Relaxed surfaces of HfTaC (Pnma)

Miller indices refer to the conventional cell with roughly a = 11.0 Å, b = 3.2 Å, c = 5.1 Å. A slab's termination, or an adsorbate's site, needn't be the most stable one. Unless it was free, the lattice is the bulk crystal's, which may come from another functional.

A (301) slab (16 C, 16 Hf and 16 Ta atoms), relaxed in r2SCAN with the first 18 atoms held:
48
Lattice="3.2215 0 0 0 18.7728 0 0 0 27.4138" pbc="T T F"
Hf 2.416 2.39 11.874
Ta 2.416 17.786 11.906
C 2.416 15.682 12.439
Ta 0.805 7.99 12.478
C 2.416 6.501 12.586
Hf 0.805 4.91 12.723
Hf 2.416 13.544 13.14
C 0.805 11.954 13.277
C 0.805 2.772 13.424
Ta 2.416 10.465 13.385
Ta 0.805 0.669 13.957
Hf 0.805 16.065 13.99
Hf 2.416 6.526 14.836
Ta 2.416 3.15 14.868
C 2.416 1.046 15.402
Ta 0.805 12.126 15.441
C 2.416 10.638 15.549
Hf 0.805 9.047 15.685
C 0.805 13.307 7.673
Ta 0.805 11.384 8.117
Ta 2.416 13.766 8.91
Hf 2.416 16.953 8.971
C 2.416 2.466 9.528
C 2.416 11.608 9.452
Hf 0.805 0.799 9.711
Ta 0.805 3.827 9.71
Hf 2.416 9.306 10.035
C 0.805 7.752 10.183
C 0.805 17.389 10.431
Ta 2.416 6.306 10.484
Hf 0.805 11.876 11.039
Ta 0.805 15.314 11.046
Hf 2.416 17.692 16.147
C 0.805 16.096 16.219
Ta 2.416 14.569 16.282
C 0.805 6.874 16.386
Hf 0.805 1.469 16.972
Ta 0.805 4.744 16.96
Ta 2.416 7.215 17.753
Hf 2.416 10.611 17.774
Ta 0.805 16.21 18.326
C 2.416 5.146 18.4
Hf 0.805 13.198 18.516
C 2.416 14.746 18.573
Ta 2.416 18.735 19.107
Hf 2.416 2.996 19.162
C 0.805 1.308 19.325
Hf 0.805 5.636 19.84
